Relaxed structures from a DFT study of an O vacancy in amorphous In-Ga-Zn oxide (In:Ga:Zn = 2:1:3)

They can include metastable forms and reference structures, such as a clean host or a free molecule. Learned potentials proposed many of the starting structures, and made any amorphous part.

A periodic cell (Ga12In24O89Zn36, charge +2), relaxed in r2SCAN:
161
Lattice="12.759 0 0 0 12.759 0 0 0 12.759" pbc="T T T"
O 3.153 4.61 0.141
O 7.51 4.652 0.108
O 3.378 2.016 0.232
Zn 4.734 3.447 0.164
O 5.661 0.42 0.433
Zn 10.786 5.896 0.649
Zn 1.245 11.555 0.581
Zn 8.424 0.308 0.706
Ga 8.626 3.349 0.697
Ga 12.011 9.224 0.69
Zn 11.815 2.718 0.774
Zn 6.275 11.323 0.917
O 10.846 10.63 0.983
In 1.259 5 1.075
O 0.923 9.739 1.087
O 6.055 6.988 1.219
O 5.184 9.804 1.314
Zn 2.245 8.452 1.393
O 11.988 4.612 1.508
O 11.386 7.714 1.51
Zn 1.928 1.85 1.572
Zn 6.54 5.19 1.736
Zn 9.372 7.971 1.815
O 1.119 0.146 1.894
O 9.248 6.029 1.872
O 5.401 3.414 1.994
O 1.587 6.754 2.208
O 9.102 12.551 2.338
In 5.551 1.248 2.362
O 8.487 2.69 2.39
Zn 5.694 8.331 2.523
O 1.754 3.604 2.62
Ga 10.08 11.034 2.614
O 11.618 2.029 2.653
Zn 4.168 10.62 2.72
O 5.709 11.892 2.89
O 3.554 1.411 3.029
Zn 12.489 7.374 3.044
O 3.429 8.583 3.045
O 9.169 9.48 2.984
Zn 9.844 1.413 3.062
Zn 12.669 0.444 3.343
In 3.735 3.597 3.308
Ga 2.892 6.849 3.505
In 11.76 4.037 3.558
O 7.165 5.021 3.649
Ga 8.908 5.693 3.598
O 4.184 5.614 3.776
O 2.788 11.169 3.826
O 11.273 11.682 3.932
O 0.175 9.001 3.982
Ga 2.833 0.201 4.224
O 12.288 5.935 4.23
O 6.346 1.478 4.309
O 6.447 8.174 4.272
In 7.886 2.995 4.5
Zn 5.971 6.283 4.488
O 9.744 4.302 4.55
O 9.288 7.033 4.772
In 2.075 9.43 4.81
O 1.249 0.918 4.857
In 8.457 8.943 4.907
In 6.15 12.086 4.913
O 9.449 1.457 5.018
Ga 11.933 10.147 4.973
O 2.265 7.168 5.199
O 8.036 11.155 5.194
O 3.627 3.26 5.415
O 12.368 3.292 5.354
O 4.081 0.129 5.64
In 1.574 3.012 5.75
In 9.817 12.189 5.707
O 10.358 9.946 5.884
O 0.546 10.893 5.933
In 0.444 6.349 6.019
Zn 10.93 2.25 6.082
Zn 3.527 5.697 6.102
Zn 9.946 5.779 6.086
In 5.244 1.954 6.203
O 6.783 3.371 6.246
O 5.509 10.338 6.233
O 5.317 6.355 6.356
Zn 5.723 8.363 6.511
Zn 0.651 0.024 6.571
O 11.467 0.379 6.691
O 2.759 9.544 6.758
O 1.889 4.989 6.872
O 7.739 8.673 6.92
O 6.433 0.069 6.977
O 12.669 8.222 6.983
Zn 6.665 5.046 7.122
In 3.805 11.279 7.087
O 11.479 5.764 7.198
In 7.395 10.837 7.269
O 0.998 2.135 7.539
O 8.528 5.594 7.53
In 0.922 9.881 7.803
Zn 10.361 9.92 7.9
O 9.314 11.669 7.86
O 10.667 2.794 7.958
O 2.054 12.235 8.024
O 4.542 1.823 8.236
Ga 11.684 7.262 8.238
Zn 9.383 4.115 8.391
Zn 8.235 7.425 8.361
O 5.344 8.196 8.559
In 10.967 0.067 8.727
Zn 5.635 0.219 8.746
Ga 12.369 2.81 8.675
In 2.511 1.493 8.791
O 10.138 8.144 8.77
O 11.916 10.837 8.751
Zn 1.832 5.008 8.913
O 5.815 4.984 8.904
O 7.199 10.342 9.244
O 4.394 11.191 9.18
Ga 4.914 6.594 9.3
Zn 4.745 3.407 9.458
O 0.119 6.931 9.54
O 0.21 4.191 9.624
O 3.105 6.342 9.603
Ga 5.515 9.729 9.6
O 12.39 1.26 9.681
O 1.696 9.576 9.726
O 2.829 3.416 9.789
O 8.598 3.551 10.045
O 6.694 0.309 10.242
O 7.941 6.955 10.331
In 2.333 11.427 10.288
O 9.72 0.543 10.381
In 8.253 11.725 10.39
O 2.54 0.706 10.701
Zn 11.759 10.656 10.733
In 7.123 4.88 10.782
Zn 12.256 5.476 10.798
O 9.797 10.275 10.774
In 9.887 7.935 10.93
Ga 9.353 2.204 11.038
In 1.048 8.065 10.997
O 5.63 3.266 11.204
O 5.389 6.343 11.16
Zn 0.452 0.919 11.379
O 5.647 9.305 11.361
O 10.639 6.098 11.541
O 0.399 11.754 11.514
Zn 6.294 1.499 11.615
Zn 2.333 2.994 11.602
O 11.932 8.857 11.618
In 3.323 6.221 11.703
O 1.045 6.088 11.993
In 6.766 7.704 12.125
O 2.836 8.178 12.287
O 3.1 11.286 12.336
Zn 3.789 0.295 12.397
O 8.059 1.814 12.414
Zn 4.11 9.652 12.42
O 10.236 3.057 12.492
O 0.692 2.429 12.576
O 7.845 11.469 12.565
O 8.707 8.365 12.731
Zn 9.28 10.228 12.68

A periodic cell (Ga12In24O89Zn36, charge +2), relaxed in HSE06:
161
Lattice="12.759 0 0 0 12.759 0 0 0 12.759" pbc="T T T"
O 3.134 4.613 0.087
O 7.521 4.628 0.113
O 3.378 2.007 0.206
Zn 4.711 3.452 0.176
O 5.66 0.432 0.462
Zn 1.232 11.549 0.568
Zn 8.435 0.29 0.706
Ga 8.634 3.328 0.7
Zn 10.795 5.903 0.663
Ga 12.001 9.226 0.698
Zn 11.829 2.727 0.776
Zn 6.267 11.336 0.941
O 10.83 10.618 0.996
In 1.274 5.011 1.07
O 0.916 9.732 1.079
O 6.086 6.99 1.203
O 5.173 9.815 1.318
Zn 2.238 8.445 1.383
O 12.01 4.618 1.514
O 11.386 7.721 1.524
Zn 1.938 1.848 1.551
Zn 6.567 5.191 1.733
Zn 9.371 7.974 1.812
O 1.107 0.154 1.87
O 9.254 6.032 1.883
O 5.375 3.415 2.008
O 1.599 6.75 2.207
O 9.118 12.554 2.339
In 5.526 1.248 2.38
O 8.494 2.699 2.399
Zn 5.723 8.336 2.497
O 1.786 3.61 2.579
Ga 10.072 11.031 2.625
O 11.617 2.043 2.658
Zn 4.17 10.611 2.75
O 5.699 11.894 2.916
O 3.546 1.401 3.032
O 3.417 8.591 3.041
O 9.157 9.481 2.989
Zn 9.846 1.418 3.071
Zn 12.496 7.376 3.054
Zn 12.687 0.465 3.336
In 3.727 3.593 3.325
Ga 2.886 6.869 3.511
In 11.76 4.043 3.559
Ga 8.905 5.691 3.603
O 7.165 5.024 3.651
O 4.146 5.611 3.833
O 2.783 11.174 3.846
O 11.261 11.678 3.939
O 0.169 9.009 3.992
Ga 2.845 0.204 4.245
O 12.312 5.926 4.231
O 6.347 1.475 4.305
O 6.458 8.171 4.252
In 7.884 2.991 4.496
O 9.747 4.303 4.544
Zn 5.968 6.288 4.491
O 9.279 7.031 4.773
In 2.055 9.448 4.811
O 1.257 0.91 4.867
In 8.455 8.939 4.906
In 6.162 12.09 4.923
O 9.444 1.457 5.021
Ga 11.922 10.154 4.976
O 2.247 7.201 5.196
O 8.039 11.158 5.194
O 12.385 3.27 5.328
O 3.608 3.192 5.403
O 4.099 0.114 5.649
In 9.814 12.193 5.707
In 1.572 3.007 5.771
O 10.352 9.939 5.879
O 0.528 10.886 5.947
In 0.444 6.361 6.018
Zn 10.932 2.255 6.081
Zn 3.519 5.763 6.087
Zn 9.941 5.777 6.087
In 5.247 1.944 6.198
O 6.77 3.366 6.224
O 5.518 10.343 6.245
O 5.329 6.362 6.364
Zn 5.743 8.366 6.532
Zn 0.642 0.018 6.571
O 11.455 0.382 6.698
O 2.744 9.565 6.748
O 1.896 5.002 6.842
O 7.752 8.682 6.921
O 6.449 0.07 6.972
O 12.682 8.224 6.999
Zn 6.661 5.028 7.129
In 3.809 11.27 7.087
O 11.487 5.795 7.183
In 7.404 10.84 7.261
O 8.528 5.583 7.53
O 1.008 2.145 7.56
In 0.92 9.882 7.804
O 9.317 11.668 7.831
O 10.678 2.834 7.939
Zn 10.361 9.918 7.892
O 2.066 12.241 8.011
O 4.557 1.817 8.228
Ga 11.693 7.269 8.244
Zn 9.369 4.107 8.414
Zn 8.257 7.412 8.359
O 5.356 8.189 8.574
In 10.946 0.057 8.719
Zn 5.659 0.219 8.742
Ga 12.365 2.813 8.679
O 11.908 10.844 8.748
In 2.537 1.483 8.772
O 10.145 8.139 8.784
Zn 1.857 4.978 8.889
O 5.831 4.977 8.919
O 7.187 10.375 9.232
O 4.387 11.178 9.167
Ga 4.933 6.585 9.31
Zn 4.756 3.396 9.47
O 0.214 4.206 9.603
O 3.126 6.317 9.588
O 0.11 6.962 9.56
Ga 5.519 9.733 9.594
O 12.324 1.273 9.683
O 1.673 9.591 9.727
O 2.838 3.394 9.77
O 8.593 3.545 10.065
O 6.662 0.283 10.275
O 7.943 6.938 10.345
In 2.326 11.428 10.282
O 9.681 0.54 10.353
In 8.231 11.72 10.414
O 2.521 0.698 10.672
Zn 11.751 10.651 10.727
In 7.12 4.867 10.802
Zn 12.282 5.489 10.799
O 9.782 10.28 10.771
In 9.888 7.917 10.937
Ga 9.354 2.193 11.043
In 1.033 8.088 11.009
O 5.635 3.263 11.22
O 5.386 6.34 11.167
Zn 0.443 0.916 11.347
O 5.655 9.293 11.35
O 0.393 11.753 11.505
Zn 6.307 1.501 11.634
Zn 2.326 2.992 11.589
O 10.657 6.103 11.551
O 11.923 8.864 11.629
In 3.312 6.234 11.678
O 1.049 6.117 12.004
In 6.771 7.7 12.109
O 2.836 8.181 12.273
O 3.103 11.284 12.308
Zn 3.793 0.287 12.388
O 8.072 1.799 12.423
Zn 4.121 9.653 12.411
O 0.684 2.423 12.55
O 10.237 3.031 12.498
O 7.839 11.457 12.58
O 8.709 8.356 12.72
Zn 9.278 10.218 12.671

A periodic cell (Ga12In24O89Zn36, charge +2), relaxed in r2SCAN:
161
Lattice="12.759 0 0 0 12.759 0 0 0 12.759" pbc="T T T"
O 3.249 2.091 0.133
Zn 4.616 3.454 0.055
O 7.546 4.735 0.127
O 5.547 0.336 0.36
Zn 9.133 0.414 0.446
Ga 12.077 9.19 0.617
Zn 1.196 11.582 0.56
O 3.451 4.869 0.702
Zn 10.73 5.901 0.684
Zn 6.421 11.364 0.749
Zn 11.691 2.655 0.859
O 10.91 10.599 0.941
Ga 7.529 3.178 1.053
In 1.268 4.912 1.067
O 6.18 7.338 1.097
O 0.949 9.755 1.095
O 5.174 9.963 1.205
Zn 2.257 8.445 1.354
Zn 1.837 1.85 1.489
O 11.904 4.542 1.464
O 11.42 7.702 1.466
Zn 7.163 5.859 1.637
O 5.699 3.081 1.718
Zn 9.439 8.104 1.769
O 1.09 0.152 1.899
O 9.206 6.181 1.937
O 1.573 6.735 2.158
O 9.186 12.562 2.231
In 5.554 1.063 2.353
O 8.5 2.729 2.502
Zn 5.705 8.541 2.491
O 1.724 3.553 2.629
Zn 4.164 10.729 2.603
Ga 10.145 11.057 2.568
O 11.593 2.023 2.74
O 5.805 11.818 2.911
O 3.579 1.425 2.962
Zn 12.536 7.366 3.005
O 3.475 8.56 2.978
O 9.234 9.524 2.992
Zn 9.805 1.387 3.087
In 3.794 3.604 3.092
Zn 12.662 0.443 3.367
Ga 2.94 6.799 3.398
O 7.22 5.108 3.534
In 11.765 4.027 3.566
O 4.248 5.567 3.657
Ga 8.978 5.726 3.689
O 2.816 11.186 3.77
O 11.316 11.675 3.914
O 0.227 8.975 3.962
Ga 2.834 0.223 4.18
O 12.294 5.931 4.196
O 6.507 8.191 4.181
O 6.335 1.461 4.309
Zn 5.987 6.311 4.395
In 7.893 2.991 4.529
O 9.764 4.304 4.601
In 2.145 9.392 4.729
O 1.266 0.933 4.836
O 9.36 7.045 4.862
In 8.485 8.94 4.89
Ga 11.98 10.133 4.933
In 6.181 12.073 4.929
O 9.437 1.439 5.038
O 2.329 7.094 5.107
O 8.065 11.125 5.174
O 3.641 3.319 5.279
O 12.387 3.309 5.365
O 4.068 0.145 5.612
In 1.603 3.023 5.696
In 9.84 12.153 5.676
O 10.411 9.911 5.847
O 0.589 10.892 5.883
Zn 3.584 5.583 5.996
In 0.51 6.32 5.973
In 5.228 1.991 6.122
Zn 10.939 2.249 6.06
O 6.755 3.427 6.205
Zn 9.99 5.748 6.158
O 5.525 10.305 6.2
O 5.351 6.343 6.271
Zn 0.654 0.02 6.539
Zn 5.716 8.333 6.511
O 11.476 0.371 6.643
O 2.792 9.515 6.685
O 1.941 4.976 6.883
O 7.742 8.633 6.901
O 6.464 0.038 6.956
O 0.002 8.176 6.985
In 3.806 11.268 7.026
Zn 6.678 5.085 7.13
O 11.567 5.721 7.193
In 7.407 10.8 7.245
O 1.016 2.123 7.492
O 8.561 5.556 7.58
In 0.969 9.886 7.745
O 9.34 11.587 7.798
O 10.692 2.801 7.931
Zn 10.412 9.866 7.854
O 2.034 12.22 7.981
O 4.595 1.867 8.155
Ga 11.779 7.213 8.229
Zn 8.287 7.425 8.341
Zn 9.444 4.105 8.468
O 5.286 8.183 8.551
In 10.937 0.035 8.659
Zn 5.618 0.215 8.697
In 2.579 1.483 8.667
Ga 12.39 2.758 8.653
O 10.225 8.089 8.746
O 11.953 10.821 8.691
Zn 1.844 5.002 8.945
O 5.812 5.011 8.914
O 4.415 11.231 9.062
O 7.22 10.25 9.209
Ga 4.877 6.601 9.349
Zn 4.768 3.4 9.459
O 0.206 6.815 9.533
Ga 5.471 9.772 9.512
O 12.38 1.184 9.633
O 2.85 3.397 9.747
O 0.247 4.083 9.678
O 1.69 9.631 9.706
O 3.089 6.343 9.764
O 9.508 0.578 10.109
O 6.613 0.223 10.241
O 8.768 3.636 10.204
O 7.998 6.975 10.309
In 2.116 11.551 10.281
In 8.228 11.681 10.316
O 2.728 0.741 10.581
O 9.843 10.244 10.69
Zn 11.804 10.584 10.655
In 7.151 4.902 10.81
Zn 12.332 5.404 10.844
In 9.982 7.894 10.905
In 1.211 7.981 10.895
Ga 9.307 2.128 11.08
O 5.684 3.246 11.192
O 5.45 6.381 11.175
O 5.616 9.442 11.296
Zn 2.081 2.63 11.355
O 12.05 8.793 11.548
O 0.263 11.846 11.523
Zn 12.404 0.95 11.553
Zn 6.297 1.416 11.616
O 10.702 6.042 11.562
In 3.438 6.162 11.883
O 1.188 5.933 11.986
In 6.815 7.885 11.954
Zn 3.754 0.329 12.314
O 2.879 8.167 12.264
O 2.972 11.327 12.277
O 10.615 1.605 12.373
Zn 4.055 9.744 12.351
O 8.007 1.911 12.497
O 8.043 11.642 12.514
O 0.58 2.444 12.568
Zn 9.361 10.269 12.592
O 8.79 8.405 12.663

A periodic cell (Ga12In24O89Zn36, charge +2), relaxed in HSE06:
161
Lattice="12.759 0 0 0 12.759 0 0 0 12.759" pbc="T T T"
O 3.256 2.079 0.118
Zn 4.605 3.462 0.079
O 7.519 4.71 0.138
O 5.536 0.337 0.373
Zn 9.127 0.411 0.453
O 3.441 4.905 0.621
Ga 12.058 9.195 0.635
Zn 1.18 11.573 0.564
Zn 10.757 5.905 0.694
Zn 6.41 11.369 0.752
Zn 11.71 2.663 0.862
O 10.89 10.591 0.96
Ga 7.503 3.164 1.073
In 1.298 4.932 1.058
O 6.235 7.364 1.088
O 0.943 9.738 1.076
O 5.154 9.971 1.198
Zn 2.259 8.433 1.339
Zn 1.846 1.851 1.471
O 11.941 4.551 1.475
O 11.419 7.707 1.485
Zn 7.185 5.866 1.627
O 5.676 3.063 1.743
Zn 9.434 8.101 1.764
O 1.062 0.166 1.874
O 9.217 6.175 1.941
O 1.581 6.737 2.161
O 9.196 12.568 2.237
In 5.533 1.047 2.365
O 8.473 2.719 2.518
Zn 5.712 8.545 2.477
O 1.772 3.56 2.585
Zn 4.155 10.725 2.614
Ga 10.129 11.056 2.584
O 11.589 2.042 2.745
O 5.792 11.813 2.927
O 3.572 1.397 2.972
Zn 12.546 7.37 3.017
O 3.476 8.556 2.969
O 9.219 9.522 2.994
Zn 9.806 1.396 3.093
In 3.79 3.564 3.159
Zn 12.671 0.459 3.365
Ga 2.938 6.806 3.401
O 7.216 5.114 3.527
In 11.766 4.036 3.57
O 4.207 5.544 3.698
Ga 8.969 5.72 3.687
O 2.8 11.184 3.775
O 11.305 11.674 3.922
O 0.224 8.988 3.97
Ga 2.841 0.214 4.21
O 12.321 5.924 4.2
O 6.506 8.188 4.179
O 6.328 1.443 4.31
Zn 5.979 6.306 4.392
In 7.89 2.969 4.533
O 9.767 4.304 4.587
In 2.131 9.406 4.729
O 1.271 0.923 4.846
O 9.346 7.041 4.855
In 8.487 8.937 4.888
Ga 11.975 10.143 4.94
In 6.193 12.062 4.932
O 9.437 1.438 5.043
O 2.316 7.126 5.102
O 8.075 11.126 5.173
O 3.629 3.225 5.29
O 12.406 3.291 5.344
O 4.078 0.113 5.627
In 1.603 3.016 5.722
In 9.84 12.158 5.679
O 10.411 9.909 5.846
O 0.578 10.889 5.898
Zn 3.57 5.676 6.009
In 0.507 6.337 5.974
In 5.243 1.955 6.131
Zn 10.943 2.254 6.063
O 6.75 3.408 6.188
Zn 9.986 5.748 6.153
O 5.542 10.31 6.202
O 5.364 6.343 6.278
Zn 0.647 0.016 6.546
Zn 5.754 8.336 6.507
O 11.468 0.376 6.652
O 2.78 9.528 6.675
O 1.947 4.988 6.848
O 6.484 0.041 6.942
O 7.766 8.645 6.899
O 0.019 8.184 6.997
In 3.816 11.249 7.029
Zn 6.681 5.056 7.131
O 11.574 5.759 7.176
In 7.421 10.808 7.237
O 1.034 2.124 7.511
O 8.565 5.545 7.576
In 0.971 9.892 7.748
O 9.345 11.602 7.776
O 10.706 2.832 7.922
Zn 10.412 9.876 7.853
O 2.039 12.212 7.989
O 4.607 1.847 8.155
Ga 11.786 7.23 8.233
Zn 8.31 7.414 8.338
Zn 9.428 4.092 8.491
O 5.316 8.175 8.549
In 10.923 0.039 8.656
Zn 5.644 0.195 8.694
In 2.604 1.459 8.656
Ga 12.395 2.761 8.656
O 11.947 10.836 8.692
O 10.231 8.093 8.761
Zn 1.875 4.966 8.92
O 5.84 4.993 8.925
O 4.461 11.226 9.025
O 7.236 10.279 9.197
Ga 4.916 6.589 9.338
Zn 4.777 3.384 9.466
Ga 5.499 9.769 9.495
O 12.348 1.194 9.63
O 0.246 4.116 9.637
O 0.191 6.868 9.556
O 2.855 3.364 9.728
O 3.131 6.301 9.714
O 1.66 9.653 9.714
O 9.505 0.58 10.113
O 6.626 0.235 10.248
O 8.753 3.629 10.224
O 8.002 6.963 10.318
In 2.042 11.567 10.3
In 8.223 11.691 10.332
O 2.713 0.724 10.565
O 9.823 10.257 10.687
Zn 11.774 10.585 10.651
In 7.14 4.89 10.83
Zn 12.353 5.425 10.835
In 9.978 7.876 10.91
In 1.165 8.025 10.925
Ga 9.295 2.122 11.094
O 5.678 3.244 11.206
O 5.455 6.387 11.168
Zn 2.092 2.604 11.347
O 5.626 9.433 11.277
O 0.23 11.854 11.527
Zn 12.376 0.964 11.55
Zn 6.299 1.416 11.629
O 10.714 6.045 11.569
O 12.02 8.808 11.569
In 3.419 6.183 11.818
In 6.821 7.884 11.937
O 1.18 5.969 11.988
O 2.867 8.177 12.235
Zn 3.75 0.314 12.306
Zn 4.059 9.75 12.323
O 2.951 11.323 12.259
O 10.601 1.619 12.382
O 8.001 1.91 12.515
O 0.575 2.446 12.545
O 8.04 11.637 12.521
O 8.797 8.4 12.649
Zn 9.357 10.262 12.585

A periodic cell (Ga12In24O89Zn36, charge +2), relaxed in r2SCAN:
161
Lattice="12.759 0 0 0 12.759 0 0 0 12.759" pbc="T T T"
O 3.139 2.33 0.073
O 7.513 4.675 0.137
Zn 4.634 3.537 0.2
O 5.494 0.467 0.371
Ga 12.096 9.192 0.607
Zn 1.285 11.562 0.57
Zn 8.474 0.273 0.68
Ga 8.577 3.34 0.74
Zn 10.848 5.848 0.702
Zn 11.756 2.701 0.816
Zn 6.178 11.376 0.763
O 3.576 5.069 0.918
O 10.885 10.572 0.928
O 0.937 9.781 1.176
In 1.395 4.912 1.278
O 6.157 7.054 1.251
O 5.155 9.835 1.272
Zn 2.226 8.463 1.428
Zn 1.91 1.852 1.536
O 11.444 7.705 1.46
O 12.058 4.58 1.56
Zn 6.483 5.21 1.73
Zn 9.431 7.958 1.812
O 1.135 0.15 1.891
O 9.326 6.017 1.918
O 5.478 3.342 1.994
O 1.548 6.773 2.248
O 9.167 12.51 2.294
In 5.622 1.232 2.358
O 8.463 2.654 2.424
Zn 5.694 8.387 2.527
Ga 10.151 10.996 2.573
O 11.587 2.021 2.692
Zn 4.194 10.689 2.67
O 1.757 3.512 2.795
O 3.59 1.383 2.935
O 5.786 11.898 2.854
O 3.475 8.559 3.016
O 9.259 9.449 3.008
Zn 9.82 1.376 3.087
Zn 12.469 7.374 3.052
Zn 12.68 0.46 3.335
In 3.81 3.592 3.279
Ga 2.925 6.835 3.486
In 11.717 4.037 3.592
O 7.153 5.033 3.641
Ga 8.895 5.698 3.627
O 2.811 11.176 3.78
O 4.178 5.595 3.905
O 11.295 11.678 3.912
O 0.184 8.971 4.024
Ga 2.856 0.217 4.17
O 6.364 1.465 4.337
O 12.241 5.947 4.258
O 6.476 8.206 4.264
In 7.877 3 4.525
Zn 6.003 6.322 4.504
O 9.719 4.294 4.585
O 1.275 0.924 4.822
O 9.267 7.015 4.828
In 2.112 9.432 4.765
In 8.47 8.939 4.918
In 6.176 12.078 4.907
O 9.434 1.43 5.037
Ga 11.951 10.169 4.951
O 2.275 7.193 5.172
O 8.053 11.137 5.215
O 3.644 3.212 5.389
O 12.357 3.285 5.371
O 4.108 0.118 5.591
In 1.586 3.025 5.671
In 9.831 12.165 5.713
O 10.394 9.943 5.898
O 0.567 10.93 5.89
In 0.473 6.373 6.006
Zn 10.92 2.229 6.08
Zn 3.557 5.701 6.059
Zn 9.968 5.767 6.125
In 5.249 1.945 6.215
O 5.539 10.323 6.247
O 6.776 3.385 6.273
O 5.348 6.382 6.37
Zn 0.675 0.066 6.548
Zn 5.732 8.36 6.566
O 11.47 0.358 6.686
O 2.793 9.575 6.706
O 1.919 5.021 6.88
O 6.43 0.047 6.988
O 7.772 8.666 6.963
O 12.749 8.188 7.096
In 3.84 11.303 7.069
Zn 6.645 5.058 7.167
O 11.524 5.738 7.215
In 7.4 10.825 7.294
O 1.017 2.14 7.475
O 8.534 5.571 7.565
In 0.959 9.948 7.739
Zn 10.398 9.86 7.901
O 9.327 11.627 7.911
O 10.662 2.773 7.962
O 2.085 12.251 7.99
O 4.56 1.826 8.256
Ga 11.762 7.189 8.303
Zn 9.362 4.071 8.41
Zn 8.278 7.402 8.388
Ga 12.379 2.753 8.628
O 5.3 8.204 8.602
In 10.984 0.018 8.726
O 11.947 10.796 8.734
Zn 5.657 0.23 8.772
In 2.513 1.529 8.768
O 10.22 8.083 8.813
O 5.755 5.03 8.94
Zn 1.811 5.058 8.922
O 4.43 11.23 9.176
O 7.204 10.334 9.282
Ga 4.857 6.631 9.399
Zn 4.729 3.414 9.496
O 12.469 1.168 9.585
O 0.237 6.723 9.575
O 1.839 9.607 9.609
Ga 5.509 9.746 9.619
O 2.816 3.468 9.73
O 0.245 4.033 9.704
O 3.044 6.432 9.822
O 8.567 3.535 10.067
O 6.79 0.38 10.216
In 2.386 11.453 10.27
O 9.78 0.548 10.426
O 7.979 6.949 10.362
In 8.307 11.732 10.358
O 2.521 0.719 10.665
Zn 11.813 10.573 10.707
In 7.11 4.883 10.814
In 1.28 8.025 10.753
O 9.853 10.234 10.777
Zn 12.329 5.332 10.904
In 9.944 7.887 10.961
Ga 9.325 2.199 11.075
O 5.419 6.345 11.221
Zn 0.396 0.826 11.344
O 5.594 3.301 11.256
Zn 1.853 3.257 11.433
O 5.577 9.281 11.376
O 12.131 8.762 11.541
O 0.441 11.672 11.486
Zn 6.27 1.518 11.606
O 10.756 6.076 11.588
In 3.429 6.122 11.936
O 1.356 5.271 11.97
In 6.798 7.74 12.139
Zn 3.648 0.53 12.339
O 2.747 8.104 12.299
O 3.123 11.368 12.334
Zn 4.023 9.66 12.419
O 8.027 1.796 12.452
O 0.523 2.291 12.54
O 10.184 3.08 12.528
O 7.83 11.465 12.522
O 8.759 8.355 12.732
Zn 9.281 10.231 12.666

A periodic cell (Ga12In24O89Zn36, charge +2), relaxed in HSE06:
161
Lattice="12.759 0 0 0 12.759 0 0 0 12.759" pbc="T T T"
O 3.154 2.308 0.075
O 7.513 4.648 0.141
Zn 4.628 3.542 0.216
O 5.492 0.47 0.395
Ga 12.066 9.207 0.639
Zn 1.271 11.553 0.553
Zn 8.488 0.258 0.68
Ga 8.587 3.327 0.744
Zn 10.866 5.858 0.723
Zn 11.778 2.718 0.816
Zn 6.173 11.381 0.791
O 3.588 5.104 0.853
O 10.855 10.575 0.95
O 0.932 9.766 1.147
O 6.21 7.068 1.243
In 1.425 4.92 1.266
O 5.133 9.842 1.271
Zn 2.218 8.447 1.416
Zn 1.922 1.841 1.538
O 11.436 7.718 1.49
O 12.088 4.589 1.572
Zn 6.507 5.218 1.729
Zn 9.415 7.956 1.809
O 1.122 0.147 1.867
O 9.33 6.015 1.926
O 5.451 3.334 2.018
O 1.553 6.765 2.247
O 9.164 12.519 2.306
In 5.587 1.223 2.375
O 8.478 2.67 2.433
Zn 5.709 8.391 2.508
Ga 10.121 10.998 2.593
O 11.593 2.033 2.695
Zn 4.186 10.678 2.692
O 1.793 3.518 2.752
O 5.769 11.894 2.877
O 3.578 1.365 2.954
O 3.464 8.56 3.009
O 9.227 9.451 3.007
Zn 9.828 1.385 3.09
Zn 12.477 7.373 3.07
Zn 12.693 0.47 3.325
In 3.808 3.579 3.309
Ga 2.919 6.845 3.489
In 11.728 4.043 3.594
O 7.156 5.036 3.644
Ga 8.898 5.691 3.63
O 2.801 11.172 3.802
O 4.152 5.591 3.919
O 11.278 11.673 3.918
O 0.181 8.986 4.028
Ga 2.863 0.209 4.201
O 6.363 1.455 4.331
O 12.262 5.94 4.27
O 6.476 8.202 4.258
In 7.875 2.991 4.516
Zn 5.996 6.32 4.505
O 9.728 4.293 4.579
O 1.279 0.915 4.831
O 9.262 7.014 4.822
In 2.094 9.441 4.77
In 8.466 8.933 4.917
In 6.186 12.077 4.914
O 9.43 1.429 5.036
Ga 11.942 10.177 4.955
O 2.263 7.212 5.169
O 8.056 11.139 5.214
O 3.632 3.15 5.383
O 12.378 3.269 5.351
O 4.122 0.099 5.606
In 1.589 3.016 5.698
In 9.825 12.169 5.713
O 10.389 9.939 5.893
O 0.549 10.925 5.907
In 0.473 6.379 6.015
Zn 10.919 2.235 6.071
Zn 3.547 5.766 6.06
Zn 9.971 5.771 6.123
In 5.258 1.929 6.213
O 6.767 3.375 6.245
O 5.548 10.329 6.259
O 5.358 6.38 6.375
Zn 0.664 0.063 6.552
Zn 5.76 8.36 6.573
O 11.458 0.363 6.687
O 2.775 9.591 6.699
O 1.926 5.026 6.853
O 6.446 0.051 6.982
O 7.79 8.675 6.963
O 0.006 8.189 7.109
In 3.842 11.288 7.071
Zn 6.651 5.036 7.166
O 11.531 5.775 7.212
In 7.41 10.829 7.286
O 1.027 2.131 7.489
O 8.54 5.563 7.561
In 0.951 9.949 7.741
O 10.667 2.801 7.938
Zn 10.395 9.867 7.897
O 9.329 11.634 7.878
O 2.096 12.253 7.99
O 4.567 1.82 8.246
Ga 11.778 7.202 8.318
Zn 9.355 4.065 8.429
Zn 8.304 7.39 8.386
Ga 12.375 2.76 8.617
O 5.324 8.195 8.606
In 10.961 0.022 8.714
O 11.936 10.81 8.734
Zn 5.673 0.226 8.765
In 2.533 1.518 8.757
O 10.231 8.085 8.834
Zn 1.847 5.029 8.906
O 5.785 5.009 8.947
O 4.426 11.216 9.163
O 7.19 10.374 9.268
Ga 4.892 6.613 9.387
Zn 4.735 3.403 9.504
O 12.412 1.19 9.585
O 0.233 4.088 9.624
O 0.231 6.79 9.622
O 1.816 9.627 9.611
Ga 5.515 9.744 9.61
O 2.819 3.434 9.729
O 3.089 6.38 9.773
O 8.569 3.537 10.088
O 6.764 0.369 10.238
In 2.378 11.462 10.256
O 9.749 0.551 10.401
O 7.989 6.932 10.372
In 8.282 11.74 10.38
O 2.514 0.716 10.647
Zn 11.778 10.6 10.709
In 7.104 4.868 10.831
In 1.21 8.111 10.8
O 9.824 10.26 10.771
Zn 12.365 5.34 10.899
In 9.945 7.86 10.97
Ga 9.327 2.194 11.082
O 5.426 6.342 11.214
Zn 0.382 0.83 11.319
O 5.595 3.295 11.266
O 5.585 9.266 11.362
Zn 1.893 3.229 11.453
O 0.43 11.679 11.475
Zn 6.28 1.519 11.631
O 10.79 6.083 11.606
O 12.081 8.796 11.572
In 3.406 6.128 11.872
O 1.367 5.234 11.964
In 6.803 7.731 12.121
Zn 3.649 0.511 12.331
O 2.724 8.102 12.27
O 3.117 11.357 12.302
Zn 4.032 9.656 12.4
O 8.04 1.786 12.461
O 0.525 2.286 12.523
O 10.187 3.058 12.537
O 7.821 11.46 12.539
O 8.762 8.347 12.715
Zn 9.273 10.22 12.654
